Relaxed structures from a DFT study of AlMe2(OiPr) adsorbed on bare rutile SnO2(110)

They can include metastable forms and reference structures, such as a clean host or a free molecule. Learned potentials proposed many of the starting structures, and made any amorphous part.

A slab (AlC5H13O97Sn48), relaxed in r2SCAN+rVV10 with the first 72 atoms held:
164
Lattice="11.7086 0 0 4.0184 10.9974 0 0 0 37" pbc="T T F"
O 7.163 0.916 5
O 9.784 2.749 5
O 12.405 4.582 5
O 3.318 6.415 5
O 5.939 8.248 5
O 8.56 10.081 5
Sn 5.852 0 6.164
Sn 8.473 1.833 6.164
Sn 11.095 3.666 6.164
Sn 13.716 5.498 6.164
Sn 4.628 7.331 6.164
Sn 7.25 9.164 6.164
O 9.682 0.104 6.285
O 4.644 1.728 6.286
O 12.303 1.937 6.285
O 7.265 3.561 6.286
O 3.216 3.77 6.285
O 9.886 5.394 6.286
O 5.837 5.603 6.285
O 12.507 7.226 6.286
O 8.458 7.436 6.285
O 3.42 9.059 6.286
O 11.079 9.269 6.285
O 6.041 10.892 6.286
Sn 11.706 0 6.57
Sn 2.619 1.833 6.57
Sn 5.24 3.666 6.57
Sn 7.861 5.498 6.57
Sn 10.482 7.331 6.57
Sn 13.104 9.164 6.57
O 7.163 0.916 7.616
O 9.784 2.749 7.616
O 12.405 4.582 7.616
O 3.318 6.415 7.616
O 5.939 8.248 7.616
O 8.56 10.08 7.616
O 11.706 0 8.556
O 2.619 1.833 8.556
O 5.24 3.666 8.556
O 7.861 5.499 8.556
O 10.482 7.332 8.556
O 13.103 9.165 8.556
Sn 7.163 0.916 9.634
Sn 9.784 2.749 9.634
Sn 12.405 4.582 9.634
Sn 3.317 6.415 9.634
Sn 5.939 8.248 9.634
Sn 8.56 10.081 9.634
O 9.226 0.756 9.745
O 5.099 1.077 9.744
O 11.848 2.589 9.745
O 7.72 2.91 9.744
O 2.76 4.421 9.745
O 10.341 4.743 9.744
O 5.381 6.254 9.745
O 12.962 6.576 9.744
O 8.002 8.087 9.745
O 3.875 8.409 9.744
O 10.623 9.92 9.745
O 6.496 10.242 9.744
Sn 1.308 0.916 9.898
Sn 3.929 2.749 9.898
Sn 6.551 4.582 9.898
Sn 9.172 6.415 9.898
Sn 11.793 8.248 9.898
Sn 14.414 10.081 9.898
O 11.706 0 11.166
O 2.619 1.833 11.166
O 5.24 3.666 11.166
O 7.861 5.498 11.166
O 10.482 7.331 11.166
O 13.104 9.164 11.166
O 7.162 0.919 11.713
O 9.783 2.752 11.718
O 12.405 4.584 11.716
O 3.329 6.443 11.728
O 5.933 8.26 11.745
O 8.528 10.077 11.725
Sn 8.47 1.836 12.983
Sn 11.094 3.672 12.984
Sn 2.014 5.506 12.974
Sn 4.642 7.345 13.044
Sn 9.862 10.994 12.966
O 9.642 0.165 13.137
O 4.683 1.677 13.145
O 12.258 1.996 13.137
O 7.302 3.504 13.14
O 3.178 3.833 13.111
O 9.925 5.339 13.141
O 5.8 5.657 13.143
O 12.543 7.17 13.135
O 8.418 7.488 13.148
Sn 7.23 9.157 13.054
O 11.038 9.324 13.111
Sn 11.7 0.009 13.246
Sn 2.619 1.845 13.234
Sn 5.237 3.672 13.248
Sn 7.857 5.501 13.245
Sn 10.479 7.336 13.24
O 3.453 9.019 13.177
Sn 13.095 9.165 13.228
O 6.067 10.849 13.18
O 7.172 0.907 14.322
O 9.788 2.747 14.327
O 12.414 4.572 14.33
O 3.307 6.392 14.331
O 8.597 10.083 14.314
O 5.93 8.238 14.416
O 2.594 1.929 15.245
O 13.047 9.182 15.236
O 11.648 0.07 15.291
O 5.227 3.682 15.268
O 7.871 5.468 15.261
O 10.493 7.327 15.256
Sn 7.171 0.913 16.305
Sn 9.77 2.771 16.306
Sn 12.411 4.571 16.313
Sn 3.314 6.411 16.313
Sn 8.565 10.089 16.298
O 6.549 10.268 16.355
O 7.982 8.16 16.512
Sn 5.918 8.294 16.504
O 3.844 8.36 16.495
O 9.212 0.824 16.638
Sn 1.34 0.931 16.629
O 5.146 1.037 16.571
O 7.752 2.853 16.592
O 2.713 4.475 16.641
O 10.39 4.693 16.585
O 5.317 6.31 16.619
O 12.991 6.52 16.597
O 10.587 9.984 16.6
Sn 14.367 10.053 16.624
O 11.792 2.621 16.659
Sn 3.94 2.757 16.718
Sn 6.533 4.599 16.709
Sn 9.16 6.428 16.669
Sn 11.769 8.239 16.711
O 13.063 9.213 17.847
O 2.623 1.799 17.859
O 5.253 3.655 17.892
O 7.873 5.497 17.863
O 10.455 7.328 17.877
O 4.12 10.81 17.869
O 5.879 8.682 18.566
H 7.917 10.144 18.68
H 7.477 7.409 18.79
C 7.057 8.249 19.338
H 9.101 8.965 19.35
C 8.092 9.371 19.447
Al 4.657 9.891 19.373
H 3.003 7.881 19.557
H 2.3 0.8 20.058
C 3.255 8.768 20.147
H 14.021 9.292 20.317
H 8.012 9.923 20.384
C 1.51 0.213 20.53
H 5.91 6.902 20.563
C 6.623 7.717 20.686
H 0.733 0.93 20.826
H 3.608 8.41 21.122
H 7.502 7.329 21.205
H 6.179 8.493 21.312
H 5.923 10.793 21.462

A slab (AlC5H13O97Sn48), relaxed in r2SCAN+rVV10 with the first 72 atoms held:
164
Lattice="11.7086 0 0 4.0184 10.9974 0 0 0 37" pbc="T T F"
O 7.163 0.916 5
O 9.784 2.749 5
O 12.405 4.582 5
O 3.318 6.415 5
O 5.939 8.248 5
O 8.56 10.081 5
Sn 5.852 0 6.164
Sn 8.473 1.833 6.164
Sn 11.095 3.666 6.164
Sn 13.716 5.498 6.164
Sn 4.628 7.331 6.164
Sn 7.25 9.164 6.164
O 9.682 0.104 6.285
O 4.644 1.728 6.286
O 12.303 1.937 6.285
O 7.265 3.561 6.286
O 3.216 3.77 6.285
O 9.886 5.394 6.286
O 5.837 5.603 6.285
O 12.507 7.226 6.286
O 8.458 7.436 6.285
O 3.42 9.059 6.286
O 11.079 9.269 6.285
O 6.041 10.892 6.286
Sn 11.706 0 6.57
Sn 2.619 1.833 6.57
Sn 5.24 3.666 6.57
Sn 7.861 5.498 6.57
Sn 10.482 7.331 6.57
Sn 13.104 9.164 6.57
O 7.163 0.916 7.616
O 9.784 2.749 7.616
O 12.405 4.582 7.616
O 3.318 6.415 7.616
O 5.939 8.248 7.616
O 8.56 10.08 7.616
O 11.706 0 8.556
O 2.619 1.833 8.556
O 5.24 3.666 8.556
O 7.861 5.499 8.556
O 10.482 7.332 8.556
O 13.103 9.165 8.556
Sn 7.163 0.916 9.634
Sn 9.784 2.749 9.634
Sn 12.405 4.582 9.634
Sn 3.317 6.415 9.634
Sn 5.939 8.248 9.634
Sn 8.56 10.081 9.634
O 9.226 0.756 9.745
O 5.099 1.077 9.744
O 11.848 2.589 9.745
O 7.72 2.91 9.744
O 2.76 4.421 9.745
O 10.341 4.743 9.744
O 5.381 6.254 9.745
O 12.962 6.576 9.744
O 8.002 8.087 9.745
O 3.875 8.409 9.744
O 10.623 9.92 9.745
O 6.496 10.242 9.744
Sn 1.308 0.916 9.898
Sn 3.929 2.749 9.898
Sn 6.551 4.582 9.898
Sn 9.172 6.415 9.898
Sn 11.793 8.248 9.898
Sn 14.414 10.081 9.898
O 11.706 0 11.166
O 2.619 1.833 11.166
O 5.24 3.666 11.166
O 7.861 5.498 11.166
O 10.482 7.331 11.166
O 13.104 9.164 11.166
O 7.192 0.919 11.728
O 9.792 2.741 11.745
O 12.389 4.554 11.725
O 3.318 6.415 11.713
O 5.94 8.247 11.718
O 8.561 10.081 11.717
Sn 5.861 0.004 12.974
Sn 8.491 1.841 13.044
Sn 13.709 5.492 12.967
Sn 4.629 7.327 12.983
Sn 7.255 9.162 12.984
O 4.689 1.673 13.112
O 7.302 3.508 13.143
Sn 11.08 3.65 13.054
O 3.181 3.825 13.145
O 9.92 5.339 13.149
O 5.795 5.658 13.14
O 12.544 7.17 13.112
O 8.419 7.493 13.141
O 3.462 9.002 13.138
O 11.037 9.323 13.134
O 6.08 10.831 13.138
O 9.655 0.151 13.177
Sn 2.63 1.83 13.234
O 12.271 1.978 13.18
Sn 5.244 3.662 13.248
Sn 7.862 5.495 13.246
Sn 10.485 7.327 13.24
Sn 13.1 9.157 13.228
Sn 4.022 10.989 13.246
O 7.137 0.915 14.331
O 12.419 4.616 14.315
O 3.312 6.427 14.322
O 5.937 8.253 14.327
O 8.553 10.093 14.33
O 9.771 2.745 14.417
O 2.7 1.778 15.245
O 13.099 9.107 15.236
O 5.25 3.649 15.268
O 7.835 5.52 15.261
O 10.481 7.345 15.256
O 4.062 10.919 15.292
Sn 7.157 0.915 16.314
Sn 12.414 4.584 16.3
Sn 3.317 6.424 16.306
Sn 5.953 8.228 16.306
Sn 8.551 10.091 16.314
O 11.891 2.629 16.357
O 9.169 0.744 16.496
Sn 9.82 2.715 16.505
O 10.401 4.7 16.513
Sn 1.333 0.942 16.63
O 5.133 1.015 16.641
O 7.749 2.83 16.618
O 2.738 4.479 16.573
O 5.338 6.304 16.594
O 13.009 6.519 16.6
O 7.971 8.151 16.587
O 3.933 8.372 16.637
O 10.58 9.966 16.599
Sn 14.371 10.047 16.624
Sn 3.94 2.757 16.72
Sn 6.56 4.56 16.71
Sn 9.18 6.401 16.671
Sn 11.776 8.228 16.712
O 6.507 10.179 16.659
O 13.136 9.109 17.848
O 11.566 0.162 17.869
O 2.588 1.848 17.86
O 5.234 3.682 17.893
O 7.862 5.512 17.864
O 10.47 7.307 17.879
O 10.173 2.546 18.566
H 12.239 3.977 18.682
H 9.526 4.484 18.788
C 10.165 3.799 19.34
Al 10.885 0.981 19.373
H 11.538 5.473 19.393
H 8.427 0.119 19.549
C 11.573 4.384 19.463
C 9.345 0.05 20.142
H 1.536 1.882 20.062
H 13.531 9.982 20.312
H 12.066 4.094 20.391
C 0.712 1.343 20.533
H 8.496 3.183 20.549
C 9.506 3.571 20.683
H 1.115 0.367 20.831
H 9.127 0.504 21.116
H 9.438 4.529 21.202
H 10.077 2.886 21.312
H 12.163 1.858 21.463

A slab (AlC5H13O97Sn48), relaxed in r2SCAN+rVV10 with the first 72 atoms held:
164
Lattice="11.7086 0 0 4.0184 10.9974 0 0 0 37" pbc="T T F"
O 7.163 0.916 5
O 9.784 2.749 5
O 12.405 4.582 5
O 3.318 6.415 5
O 5.939 8.248 5
O 8.56 10.081 5
Sn 5.852 0 6.164
Sn 8.473 1.833 6.164
Sn 11.095 3.666 6.164
Sn 13.716 5.498 6.164
Sn 4.628 7.331 6.164
Sn 7.25 9.164 6.164
O 9.682 0.104 6.285
O 4.644 1.728 6.286
O 12.303 1.937 6.285
O 7.265 3.561 6.286
O 3.216 3.77 6.285
O 9.886 5.394 6.286
O 5.837 5.603 6.285
O 12.507 7.226 6.286
O 8.458 7.436 6.285
O 3.42 9.059 6.286
O 11.079 9.269 6.285
O 6.041 10.892 6.286
Sn 11.706 0 6.57
Sn 2.619 1.833 6.57
Sn 5.24 3.666 6.57
Sn 7.861 5.498 6.57
Sn 10.482 7.331 6.57
Sn 13.104 9.164 6.57
O 7.163 0.916 7.616
O 9.784 2.749 7.616
O 12.405 4.582 7.616
O 3.318 6.415 7.616
O 5.939 8.248 7.616
O 8.56 10.08 7.616
O 11.706 0 8.556
O 2.619 1.833 8.556
O 5.24 3.666 8.556
O 7.861 5.499 8.556
O 10.482 7.332 8.556
O 13.103 9.165 8.556
Sn 7.163 0.916 9.634
Sn 9.784 2.749 9.634
Sn 12.405 4.582 9.634
Sn 3.317 6.415 9.634
Sn 5.939 8.248 9.634
Sn 8.56 10.081 9.634
O 9.226 0.756 9.745
O 5.099 1.077 9.744
O 11.848 2.589 9.745
O 7.72 2.91 9.744
O 2.76 4.421 9.745
O 10.341 4.743 9.744
O 5.381 6.254 9.745
O 12.962 6.576 9.744
O 8.002 8.087 9.745
O 3.875 8.409 9.744
O 10.623 9.92 9.745
O 6.496 10.242 9.744
Sn 1.308 0.916 9.898
Sn 3.929 2.749 9.898
Sn 6.551 4.582 9.898
Sn 9.172 6.415 9.898
Sn 11.793 8.248 9.898
Sn 14.414 10.081 9.898
O 11.706 0 11.166
O 2.619 1.833 11.166
O 5.24 3.666 11.166
O 7.861 5.498 11.166
O 10.482 7.331 11.166
O 13.104 9.164 11.166
O 7.192 0.919 11.728
O 9.792 2.74 11.745
O 12.389 4.554 11.724
O 3.319 6.415 11.713
O 5.94 8.247 11.718
O 8.561 10.081 11.717
Sn 5.861 0.004 12.974
Sn 8.491 1.841 13.045
Sn 13.709 5.492 12.966
Sn 4.629 7.327 12.983
Sn 7.255 9.162 12.985
O 4.689 1.672 13.112
O 7.303 3.508 13.143
Sn 11.08 3.65 13.054
O 3.181 3.825 13.145
O 9.92 5.339 13.149
O 5.795 5.658 13.14
O 12.545 7.169 13.112
O 8.42 7.492 13.141
O 3.463 9.002 13.138
O 11.037 9.323 13.135
O 6.08 10.831 13.138
O 9.655 0.151 13.177
Sn 2.63 1.829 13.235
O 12.271 1.977 13.18
Sn 5.244 3.662 13.248
Sn 7.862 5.495 13.246
Sn 10.485 7.327 13.24
Sn 13.101 9.156 13.228
Sn 4.022 10.989 13.247
O 7.137 0.914 14.331
O 12.419 4.615 14.314
O 3.312 6.427 14.322
O 5.938 8.253 14.327
O 8.553 10.092 14.33
O 9.771 2.744 14.417
O 2.7 1.777 15.246
O 13.1 9.107 15.236
O 5.25 3.649 15.268
O 7.835 5.52 15.261
O 10.481 7.344 15.256
O 4.062 10.919 15.292
Sn 7.158 0.914 16.314
Sn 12.414 4.583 16.298
Sn 3.317 6.423 16.306
Sn 5.954 8.228 16.306
Sn 8.552 10.09 16.314
O 11.891 2.628 16.358
O 9.17 0.743 16.497
Sn 9.82 2.714 16.506
O 10.402 4.699 16.512
Sn 1.333 0.942 16.631
O 5.133 1.014 16.642
O 7.75 2.83 16.62
O 2.738 4.479 16.573
O 5.338 6.304 16.594
O 13.009 6.518 16.599
O 7.972 8.15 16.587
O 3.934 8.371 16.637
O 10.581 9.966 16.599
Sn 14.372 10.046 16.624
Sn 3.94 2.756 16.72
Sn 6.56 4.559 16.71
Sn 9.18 6.4 16.671
Sn 11.777 8.227 16.713
O 6.508 10.178 16.659
O 13.137 9.107 17.847
O 11.566 0.161 17.869
O 2.589 1.848 17.861
O 5.235 3.681 17.893
O 7.863 5.511 17.864
O 10.47 7.306 17.879
O 10.175 2.545 18.567
H 12.226 4.02 18.678
H 9.525 4.483 18.787
C 10.159 3.797 19.343
Al 10.883 0.979 19.374
H 8.422 0.13 19.54
C 11.563 4.379 19.485
H 11.524 5.47 19.468
C 9.338 0.052 20.136
H 1.533 1.875 20.069
H 13.516 9.983 20.302
H 12.062 4.043 20.395
C 0.709 1.334 20.538
H 8.48 3.176 20.538
C 9.488 3.567 20.68
H 1.112 0.356 20.833
H 9.119 0.503 21.111
H 9.415 4.524 21.2
H 10.056 2.883 21.312
H 12.158 1.846 21.47

A slab (AlC5H13O97Sn48), relaxed in r2SCAN+rVV10 with the first 72 atoms held:
164
Lattice="11.7086 0 0 4.0184 10.9974 0 0 0 37" pbc="T T F"
O 7.163 0.916 5
O 9.784 2.749 5
O 12.405 4.582 5
O 3.318 6.415 5
O 5.939 8.248 5
O 8.56 10.081 5
Sn 5.852 0 6.164
Sn 8.473 1.833 6.164
Sn 11.095 3.666 6.164
Sn 13.716 5.498 6.164
Sn 4.628 7.331 6.164
Sn 7.25 9.164 6.164
O 9.682 0.104 6.285
O 4.644 1.728 6.286
O 12.303 1.937 6.285
O 7.265 3.561 6.286
O 3.216 3.77 6.285
O 9.886 5.394 6.286
O 5.837 5.603 6.285
O 12.507 7.226 6.286
O 8.458 7.436 6.285
O 3.42 9.059 6.286
O 11.079 9.269 6.285
O 6.041 10.892 6.286
Sn 11.706 0 6.57
Sn 2.619 1.833 6.57
Sn 5.24 3.666 6.57
Sn 7.861 5.498 6.57
Sn 10.482 7.331 6.57
Sn 13.104 9.164 6.57
O 7.163 0.916 7.616
O 9.784 2.749 7.616
O 12.405 4.582 7.616
O 3.318 6.415 7.616
O 5.939 8.248 7.616
O 8.56 10.08 7.616
O 11.706 0 8.556
O 2.619 1.833 8.556
O 5.24 3.666 8.556
O 7.861 5.499 8.556
O 10.482 7.332 8.556
O 13.103 9.165 8.556
Sn 7.163 0.916 9.634
Sn 9.784 2.749 9.634
Sn 12.405 4.582 9.634
Sn 3.317 6.415 9.634
Sn 5.939 8.248 9.634
Sn 8.56 10.081 9.634
O 9.226 0.756 9.745
O 5.099 1.077 9.744
O 11.848 2.589 9.745
O 7.72 2.91 9.744
O 2.76 4.421 9.745
O 10.341 4.743 9.744
O 5.381 6.254 9.745
O 12.962 6.576 9.744
O 8.002 8.087 9.745
O 3.875 8.409 9.744
O 10.623 9.92 9.745
O 6.496 10.242 9.744
Sn 1.308 0.916 9.898
Sn 3.929 2.749 9.898
Sn 6.551 4.582 9.898
Sn 9.172 6.415 9.898
Sn 11.793 8.248 9.898
Sn 14.414 10.081 9.898
O 11.706 0 11.166
O 2.619 1.833 11.166
O 5.24 3.666 11.166
O 7.861 5.498 11.166
O 10.482 7.331 11.166
O 13.104 9.164 11.166
O 7.183 0.932 11.714
O 3.272 6.403 11.724
O 5.929 8.265 11.707
O 8.547 10.095 11.71
O 9.812 2.77 11.757
O 12.39 4.57 11.783
Sn 4.613 7.324 12.942
Sn 5.857 0.011 12.959
Sn 8.495 1.849 13.015
Sn 7.245 9.168 12.977
O 9.648 0.156 13.14
O 4.682 1.678 13.121
Sn 11.1 3.682 13.125
O 3.182 3.829 13.134
Sn 13.683 5.478 13.083
O 5.793 5.662 13.106
O 8.41 7.502 13.111
O 3.459 9.011 13.141
O 11.037 9.332 13.111
Sn 11.698 0.001 13.22
Sn 2.623 1.848 13.207
O 12.268 1.98 13.187
O 7.306 3.513 13.159
Sn 5.242 3.672 13.245
O 9.914 5.354 13.183
Sn 7.853 5.508 13.242
O 12.533 7.171 13.168
Sn 10.473 7.342 13.248
Sn 13.097 9.162 13.232
O 6.075 10.841 13.162
O 7.134 0.91 14.304
O 3.355 6.437 14.309
O 5.934 8.242 14.308
O 8.559 10.082 14.314
O 9.793 2.709 14.404
O 12.427 4.542 14.512
O 2.658 1.858 15.214
O 13.089 9.191 15.242
O 5.221 3.688 15.262
O 7.782 5.582 15.253
O 10.427 7.421 15.259
O 4.029 10.971 15.265
Sn 7.122 0.914 16.286
Sn 3.326 6.464 16.284
Sn 5.959 8.227 16.283
Sn 8.568 10.07 16.292
O 9.144 0.773 16.419
Sn 9.681 2.775 16.444
O 10.309 4.68 16.406
O 13.058 6.654 16.439
Sn 1.386 0.898 16.484
O 7.66 2.853 16.493
O 5.088 1.021 16.587
O 2.796 4.538 16.555
O 5.332 6.337 16.64
O 7.966 8.154 16.648
O 3.942 8.427 16.614
O 10.57 9.979 16.63
Sn 14.369 10.1 16.641
O 6.527 10.178 16.574
Sn 3.919 2.805 16.718
Sn 6.528 4.596 16.685
Sn 12.387 4.673 16.651
Sn 9.182 6.398 16.674
Sn 11.798 8.262 16.694
O 11.739 2.522 16.903
O 2.541 1.836 17.813
O 11.676 0.138 17.878
O 5.268 3.644 17.9
O 7.864 5.484 17.854
O 10.529 7.269 17.854
O 13.094 9.236 17.878
O 9.804 2.384 18.568
Al 11.477 1.742 18.666
H 6.952 1.944 18.713
H 7.971 0.408 18.794
C 12.406 4.816 18.793
H 12.671 5.841 19.046
H 13.143 4.119 19.188
H 11.41 4.612 19.182
C 7.665 1.339 19.288
H 8.033 4.144 19.581
C 8.88 2.165 19.684
H 7.13 1.038 20.191
C 8.52 3.492 20.307
H 9.457 1.569 20.402
H 1.614 1.923 20.399
C 12.234 1.861 20.443
H 9.416 3.997 20.672
H 11.986 0.951 20.999
H 11.865 2.714 21.016
H 7.847 3.333 21.152

A slab (AlC5H13O97Sn48), relaxed in r2SCAN+rVV10 with the first 72 atoms held:
164
Lattice="11.7086 0 0 4.0184 10.9974 0 0 0 37" pbc="T T F"
O 7.163 0.916 5
O 9.784 2.749 5
O 12.405 4.582 5
O 3.318 6.415 5
O 5.939 8.248 5
O 8.56 10.081 5
Sn 5.852 0 6.164
Sn 8.473 1.833 6.164
Sn 11.095 3.666 6.164
Sn 13.716 5.498 6.164
Sn 4.628 7.331 6.164
Sn 7.25 9.164 6.164
O 9.682 0.104 6.285
O 4.644 1.728 6.286
O 12.303 1.937 6.285
O 7.265 3.561 6.286
O 3.216 3.77 6.285
O 9.886 5.394 6.286
O 5.837 5.603 6.285
O 12.507 7.226 6.286
O 8.458 7.436 6.285
O 3.42 9.059 6.286
O 11.079 9.269 6.285
O 6.041 10.892 6.286
Sn 11.706 0 6.57
Sn 2.619 1.833 6.57
Sn 5.24 3.666 6.57
Sn 7.861 5.498 6.57
Sn 10.482 7.331 6.57
Sn 13.104 9.164 6.57
O 7.163 0.916 7.616
O 9.784 2.749 7.616
O 12.405 4.582 7.616
O 3.318 6.415 7.616
O 5.939 8.248 7.616
O 8.56 10.08 7.616
O 11.706 0 8.556
O 2.619 1.833 8.556
O 5.24 3.666 8.556
O 7.861 5.499 8.556
O 10.482 7.332 8.556
O 13.103 9.165 8.556
Sn 7.163 0.916 9.634
Sn 9.784 2.749 9.634
Sn 12.405 4.582 9.634
Sn 3.317 6.415 9.634
Sn 5.939 8.248 9.634
Sn 8.56 10.081 9.634
O 9.226 0.756 9.745
O 5.099 1.077 9.744
O 11.848 2.589 9.745
O 7.72 2.91 9.744
O 2.76 4.421 9.745
O 10.341 4.743 9.744
O 5.381 6.254 9.745
O 12.962 6.576 9.744
O 8.002 8.087 9.745
O 3.875 8.409 9.744
O 10.623 9.92 9.745
O 6.496 10.242 9.744
Sn 1.308 0.916 9.898
Sn 3.929 2.749 9.898
Sn 6.551 4.582 9.898
Sn 9.172 6.415 9.898
Sn 11.793 8.248 9.898
Sn 14.414 10.081 9.898
O 11.706 0 11.166
O 2.619 1.833 11.166
O 5.24 3.666 11.166
O 7.861 5.498 11.166
O 10.482 7.331 11.166
O 13.104 9.164 11.166
O 7.162 0.914 11.732
O 9.793 2.73 11.734
O 12.403 4.581 11.723
O 3.333 6.447 11.738
O 8.527 10.084 11.747
O 5.919 8.278 11.761
Sn 5.836 0 12.987
Sn 8.467 1.834 13.005
Sn 11.091 3.674 12.996
Sn 2.014 5.5 12.968
Sn 4.645 7.354 13.067
Sn 7.237 9.152 13.061
O 11.024 9.322 13.132
Sn 0.005 0.014 13.184
O 9.638 0.149 13.218
O 4.674 1.68 13.203
Sn 2.621 1.843 13.249
O 12.274 2.004 13.158
O 7.307 3.508 13.16
Sn 5.247 3.68 13.227
O 3.18 3.819 13.173
O 9.926 5.342 13.177
O 5.805 5.667 13.167
O 12.538 7.167 13.174
O 8.422 7.487 13.174
O 3.434 9.024 13.233
Sn 13.071 9.154 13.201
O 6.083 10.855 13.213
Sn 7.861 5.503 13.261
Sn 10.474 7.332 13.266
O 12.417 4.575 14.347
O 3.313 6.363 14.327
O 7.144 0.911 14.353
O 9.794 2.746 14.355
O 8.582 10.077 14.379
O 5.964 8.258 14.453
O 11.716 0.119 15.216
O 5.285 3.69 15.26
O 7.883 5.485 15.299
O 10.474 7.372 15.319
O 12.93 9.166 15.261
O 2.6 1.878 15.351
O 3.839 8.412 16.229
Sn 7.126 0.947 16.339
Sn 9.768 2.778 16.341
Sn 12.413 4.58 16.333
Sn 3.323 6.424 16.301
Sn 14.352 10.121 16.309
Sn 8.588 10.032 16.36
O 9.18 0.799 16.579
Sn 3.997 2.805 16.62
O 2.729 4.463 16.644
O 10.4 4.702 16.637
Sn 5.864 8.291 16.553
Sn 1.28 0.901 16.651
O 5.084 1.011 16.657
O 11.816 2.604 16.728
O 7.75 2.861 16.675
Sn 6.57 4.615 16.74
O 5.313 6.314 16.665
Sn 9.18 6.433 16.738
O 13.018 6.542 16.666
O 7.929 8.145 16.695
O 6.533 10.26 16.698
Sn 11.808 8.227 16.789
O 10.645 9.992 16.784
O 15.631 10.846 17.817
O 5.242 3.649 17.898
O 7.882 5.507 17.928
O 13.554 9.11 17.913
O 2.59 1.886 17.962
O 10.504 7.339 17.962
O 4.931 8.432 18.64
Al 15.117 9.471 18.887
H 3.414 0.457 19.246
H 7.47 7.329 19.15
C 2.947 1.446 19.278
H 5.418 5.808 19.34
H 7.324 9.054 19.601
H 3.652 2.161 19.702
H 2.05 1.4 19.897
C 5.52 7.906 19.878
C 7.025 8.033 19.853
H 3.952 6.441 20.114
C 5.045 6.486 20.107
H 5.132 8.541 20.68
H 7.427 7.802 20.842
C 14.701 9.811 20.753
H 13.804 10.436 20.801
H 5.4 6.125 21.075
H 14.479 8.9 21.317
H 3.784 10.338 21.292
